Relaxed structures: F-43m InP(110) on R-3c NdAlO3(11-20)

3 cells of InP(110) on 2 of NdAlO3(11-20), with [1-1-2] along [2-201]; the film is strained by +4.3% and +3.1% in the plane and −2.2% along its normal. The learned potential PET-MAD placed the film on the substrate, for up to three pairs of terminations. DFT then relaxed up to 6 Å on each side of the interface, with the rest of the substrate held and the rest of the film rigid, and the same atoms of each slab alone.

The interface (28 Al, 33 In, 28 Nd, 84 O and 33 P atoms), relaxed in r2SCAN+rVV10:
206
Lattice="-0.0807 7.4897 0 -10.5525 0 0 0 0 53.76" pbc="T T F"
O -6.935 0.033 6.653
O -1.659 0.033 6.653
O -8.94 3.714 6.651
O -3.663 3.714 6.651
O -10.611 5.619 7.519
O -5.334 5.619 7.519
Nd -7.936 1.874 7.643
Nd -2.66 1.874 7.643
Nd -7.976 5.621 7.574
Nd -2.7 5.621 7.574
O -5.298 1.87 7.72
O -0.021 1.87 7.72
Al -10.387 3.769 7.762
Al -5.111 3.769 7.762
Al -5.565 7.466 7.762
Al -0.289 7.466 7.762
O -6.729 3.815 8.795
O -1.453 3.815 8.795
O -9.225 7.42 8.803
O -3.949 7.42 8.803
O -9.405 3.821 9.27
O -4.129 3.821 9.27
O -6.548 7.41 9.27
O -1.272 7.41 9.27
O -7.933 1.873 10.225
O -2.656 1.873 10.225
Al -7.923 0.01 10.384
Al -2.647 0.01 10.384
Nd -5.297 1.873 10.361
Nd -0.02 1.873 10.361
Al -7.947 3.734 10.383
Al -2.671 3.734 10.383
Nd -5.337 5.619 10.397
Nd -0.06 5.619 10.397
O -7.976 5.616 10.529
O -2.7 5.616 10.529
O -9.352 0.128 11.604
O -4.076 0.128 11.604
O -6.517 3.617 11.602
O -1.241 3.617 11.602
O -6.72 0.13 11.878
O -1.444 0.13 11.878
O -9.15 3.613 11.879
O -3.873 3.613 11.879
O -5.337 5.617 12.826
O -0.06 5.617 12.826
Al -5.276 0 13.077
Al 0 0 13.077
Nd -7.934 1.872 13.077
Nd -2.658 1.872 13.077
Al -5.317 3.745 13.077
Al -0.04 3.745 13.077
Nd -7.975 5.617 13.077
Nd -2.699 5.617 13.077
O -5.296 1.872 13.328
O -0.02 1.872 13.328
O -6.762 3.921 14.281
O -1.486 3.921 14.281
O -9.188 7.313 14.281
O -3.912 7.313 14.281
O -9.4 3.921 14.531
O -4.124 3.921 14.531
O -6.55 7.313 14.531
O -1.273 7.313 14.531
O -7.934 1.872 15.484
O -2.658 1.872 15.484
Al -7.914 0 15.735
Al -2.638 0 15.735
Nd -5.296 1.872 15.735
Nd -0.02 1.872 15.735
Al -7.955 3.745 15.735
Al -2.678 3.745 15.735
Nd -5.337 5.617 15.735
Nd -0.06 5.617 15.735
O -7.975 5.617 15.986
O -2.699 5.617 15.986
O -9.36 0.177 16.939
O -4.083 0.177 16.939
O -6.509 3.568 16.939
O -1.233 3.568 16.939
O -6.722 0.177 17.19
O -1.445 0.177 17.19
O -9.147 3.568 17.19
O -3.871 3.568 17.19
O -5.337 5.617 18.143
O -0.06 5.617 18.143
Al -5.276 0 18.393
Al 0 0 18.393
Nd -7.934 1.872 18.393
Nd -2.658 1.872 18.393
Al -5.317 3.745 18.393
Al -0.04 3.745 18.393
Nd -7.975 5.617 18.393
Nd -2.699 5.617 18.393
O -5.296 1.872 18.644
O -0.02 1.872 18.644
O -6.819 3.893 19.549
O -1.534 3.871 19.527
O -3.863 7.357 19.531
O -9.145 7.339 19.571
O -9.439 3.885 19.921
O -4.158 3.876 19.878
O -6.513 7.346 19.93
O -1.235 7.372 19.889
O -7.931 1.867 20.901
O -2.678 1.873 20.933
Nd -10.54 1.859 21.046
Nd -5.32 1.885 21.043
Al -2.662 3.778 21.026
Al -2.731 7.459 21.038
Al -7.96 3.757 21.084
Nd -5.311 5.611 21.079
Nd -0.086 5.61 21.087
Al -7.997 7.472 21.092
O -2.675 5.618 21.171
O -7.989 5.619 21.309
O -4.183 0.058 22.102
O -1.135 3.632 22.1
O -6.455 3.71 22.116
O -9.388 0.069 22.194
O -1.487 0.023 22.608
O -3.844 3.771 22.578
O -9.075 3.624 22.738
O -6.818 0.094 22.785
Nd -2.644 1.929 23.572
Al -5.445 3.75 23.576
O -0.118 5.577 23.588
Al -10.548 7.463 23.617
Al -5.142 0.087 23.673
O -5.221 1.949 23.682
Al -0.2 3.671 23.738
O -5.307 5.65 23.666
O -0.044 1.795 23.779
Nd -7.999 5.587 23.773
Nd -2.709 5.604 23.787
Nd -8.037 1.814 23.993
O -3.612 0.15 24.679
O -1.758 3.682 24.653
O -6.797 3.796 24.77
O -9.293 7.281 24.945
P -9.465 3.664 26.341
P -6.186 0.847 26.466
P -2.266 5.979 26.683
In -10.242 6.129 26.683
In -3.658 0.533 26.825
In -6.949 3.321 26.868
P -2.476 2.226 28.438
In -10.426 2.378 28.392
In -3.247 4.668 28.589
P -5.883 4.812 28.598
In -6.947 7.222 28.62
P -9.499 7.446 28.683
P -9.502 3.568 30.526
In -3.284 1.015 30.577
P -5.901 1.059 30.6
In -6.868 3.501 30.603
In -10.434 6.018 30.608
P -2.472 6.041 30.618
In -10.365 2.269 32.624
P -2.424 2.315 32.625
P -5.968 4.812 32.625
In -3.357 4.766 32.624
P -9.512 7.309 32.625
In -6.902 7.263 32.624
In -3.317 1.021 34.66
P -5.928 1.067 34.66
In -6.861 3.518 34.66
P -9.472 3.564 34.66
In -10.406 6.014 34.66
P -2.464 6.06 34.66
In -10.365 2.269 36.696
P -2.424 2.315 36.696
P -5.968 4.812 36.696
In -3.357 4.766 36.696
P -9.512 7.309 36.696
In -6.902 7.263 36.696
In -3.317 1.021 38.731
P -5.928 1.067 38.732
In -6.861 3.518 38.731
P -9.472 3.564 38.732
In -10.406 6.014 38.731
P -2.464 6.06 38.732
In -10.365 2.269 40.767
P -2.424 2.315 40.767
P -5.968 4.812 40.767
In -3.357 4.766 40.767
P -9.512 7.309 40.767
In -6.902 7.263 40.767
P -5.944 1.041 42.821
In -3.324 1.006 42.77
P -9.488 3.537 42.821
In -6.868 3.502 42.77
In -10.413 5.999 42.77
P -2.48 6.034 42.821
P -2.422 2.312 44.837
P -5.966 4.809 44.837
P -9.511 7.305 44.837
In -10.373 2.25 44.903
In -3.365 4.747 44.903
In -6.91 7.243 44.903
In -3.55 0.676 46.408
In -7.094 3.173 46.408
In -0.086 5.669 46.408
P -6.009 0.945 47.034
P -9.553 3.442 47.034
P -2.546 5.939 47.034

The strained slab of F-43m InP(110) alone (33 In and 33 P atoms), relaxed in r2SCAN+rVV10:
66
Lattice="-0.0807 7.4897 0 -10.5525 0 0 0 0 34.56" pbc="T T F"
P -6.024 0.944 6.933
P -9.568 3.442 6.933
P -2.561 5.938 6.933
In -3.568 0.67 7.568
In -7.112 3.167 7.568
In -0.104 5.663 7.568
In -10.383 2.26 9.062
P -2.435 2.316 9.141
P -5.98 4.813 9.14
In -3.375 4.757 9.062
P -9.524 7.31 9.14
In -6.919 7.253 9.062
P -5.956 1.041 11.155
In -3.335 1.007 11.197
P -9.499 3.538 11.155
In -6.879 3.504 11.197
In -10.424 6 11.197
P -2.492 6.034 11.155
In -10.378 2.267 13.209
P -2.437 2.313 13.209
P -5.981 4.809 13.209
In -3.37 4.764 13.209
P -9.525 7.306 13.209
In -6.915 7.26 13.209
In -3.33 1.019 15.244
P -5.941 1.065 15.245
In -6.874 3.515 15.244
P -9.485 3.561 15.245
In -10.419 6.012 15.244
P -2.477 6.058 15.245
In -10.378 2.267 17.28
P -2.437 2.313 17.28
P -5.981 4.809 17.28
In -3.37 4.764 17.28
P -9.525 7.306 17.28
In -6.915 7.26 17.28
In -3.33 1.019 19.316
P -5.941 1.065 19.316
In -6.874 3.515 19.316
P -9.485 3.561 19.316
In -10.419 6.012 19.316
P -2.477 6.058 19.316
In -10.378 2.267 21.351
P -2.437 2.313 21.351
P -5.981 4.809 21.351
In -3.37 4.764 21.351
P -9.525 7.306 21.351
In -6.915 7.26 21.351
P -5.957 1.038 23.405
In -3.337 1.003 23.354
P -9.501 3.535 23.405
In -6.881 3.5 23.354
In -10.426 5.996 23.354
P -2.493 6.031 23.405
P -2.435 2.31 25.421
P -5.979 4.806 25.421
P -9.523 7.303 25.421
In -10.386 2.248 25.487
In -3.378 4.744 25.487
In -6.922 7.241 25.487
In -3.563 0.674 26.992
In -7.107 3.17 26.992
In -0.099 5.667 26.992
P -6.022 0.943 27.618
P -9.566 3.439 27.618
P -2.558 5.936 27.618
